Relaxed structures: Cmc21 Ge2ON2(110) on P63mc AlN(11-20)

1 cell of Ge2ON2(110) on 1 of AlN(11-20), with [001] along [0001]; the film is strained by −1.7% and −2.7% in the plane and +1.2% along its normal. The learned potential PET-MAD placed the film on the substrate, for up to three pairs of terminations. DFT then relaxed up to 6 Å on each side of the interface, with the rest of the substrate held and the rest of the film rigid, and the same atoms of each slab alone.

The interface (24 Al, 16 Ge, 40 N and 8 O atoms), relaxed in r2SCAN+rVV10:
88
Lattice="4.9718 0 0 0 5.3721 0 0 0 50.4" pbc="T T F"
N 3.107 0.896 6.902
N 0.623 4.478 6.903
Al 4.869 0.734 7.074
Al 2.385 4.64 7.071
N 0.591 1.79 8.423
Al 2.488 1.804 8.386
Al 0.001 3.568 8.385
N 3.077 3.582 8.421
N 3.063 0.905 9.979
Al 4.963 0.891 9.998
N 0.577 4.468 9.978
Al 2.478 4.482 9.997
N 0.582 1.79 11.531
Al 2.478 1.794 11.533
N 3.068 3.582 11.53
Al 4.963 3.579 11.533
N 3.066 0.895 13.079
Al 4.963 0.895 13.079
N 0.58 4.477 13.079
Al 2.478 4.477 13.079
N 0.58 1.791 14.63
Al 2.478 1.791 14.63
N 3.066 3.581 14.63
Al 4.963 3.581 14.63
N 3.066 0.895 16.181
Al 4.963 0.895 16.181
N 0.58 4.477 16.181
Al 2.478 4.477 16.181
N 0.58 1.791 17.732
Al 2.478 1.791 17.732
N 3.066 3.581 17.732
Al 4.963 3.581 17.732
N 3.066 0.899 19.291
Al 4.964 0.898 19.283
N 0.581 4.479 19.28
Al 2.478 4.481 19.281
N 0.58 1.798 20.81
Al 2.471 1.801 20.842
Al 0.003 3.587 20.839
N 3.072 3.592 20.846
Al 0.013 0.933 22.414
N 3.082 0.918 22.418
N 0.586 4.513 22.381
Al 2.466 4.521 22.352
N 0.623 1.866 23.832
Al 2.412 1.815 23.913
Al 0.033 3.558 23.91
N 3.089 3.648 23.951
N 0.646 4.311 25.525
Ge 2.432 4.448 25.471
O 2.849 0.888 25.591
N 3.16 3.508 26.871
Ge 0.005 3.597 27.04
Ge 2.468 1.848 27.152
N 0.686 1.926 27.408
O 0.448 4.551 28.453
Ge 0.001 0.848 28.707
N 3.176 1.127 28.663
N 0.693 1.274 30.336
Ge 2.481 1.54 30.323
O 2.97 3.176 30.723
N 3.182 0.467 31.623
Ge 4.965 0.608 31.879
Ge 2.479 4.21 32.056
N 0.697 4.353 32.314
O 0.482 1.642 33.212
Ge 4.965 3.279 33.611
N 3.183 3.585 33.623
N 0.699 3.637 35.258
Ge 2.481 3.944 35.269
O 2.97 0.208 35.669
N 3.182 2.871 36.569
Ge 4.965 3.011 36.825
Ge 2.479 1.242 37.002
N 0.697 1.384 37.26
O 0.482 4.046 38.158
Ge 4.965 0.31 38.558
N 3.183 0.616 38.569
N 0.699 0.706 40.198
Ge 2.484 1.029 40.202
O 2.898 2.696 40.541
N 3.182 5.33 41.511
Ge 4.965 0.052 41.742
Ge 2.51 3.681 41.981
N 0.712 3.818 42.164
O 0.509 1.089 43.106
Ge 4.756 2.659 43.136
N 3.119 2.991 43.528

The strained slab of Cmc21 Ge2ON2(110) alone (16 Ge, 16 N and 8 O atoms), relaxed in r2SCAN+rVV10:
40
Lattice="4.9718 0 0 0 5.3721 0 0 0 32" pbc="T T F"
N 0.639 4.266 6.903
O 3.035 0.782 7.347
Ge 2.28 4.598 7.295
N 3.213 3.424 8.262
Ge 0.037 3.565 8.447
Ge 2.495 1.82 8.7
N 0.713 1.918 8.929
O 0.427 4.55 9.888
Ge 0.014 0.844 10.236
N 3.2 1.17 10.243
N 0.713 1.247 11.875
Ge 2.494 1.558 11.885
O 2.983 3.195 12.285
N 3.195 0.485 13.185
Ge 0.006 0.626 13.441
Ge 2.492 4.229 13.618
N 0.71 4.371 13.875
O 0.495 1.661 14.774
Ge 0.006 3.297 15.173
N 3.196 3.603 15.185
N 0.712 3.655 16.82
Ge 2.494 3.962 16.831
O 2.983 0.226 17.231
N 3.195 2.889 18.131
Ge 0.006 3.03 18.387
Ge 2.492 1.261 18.564
N 0.71 1.403 18.822
O 0.495 4.065 19.72
Ge 0.006 0.329 20.119
N 3.196 0.635 20.131
N 0.712 0.724 21.76
Ge 2.497 1.048 21.764
O 2.911 2.714 22.103
N 3.195 5.349 23.073
Ge 0.006 0.071 23.304
Ge 2.523 3.7 23.543
N 0.725 3.836 23.726
O 0.522 1.108 24.668
Ge 4.769 2.677 24.698
N 3.132 3.009 25.09
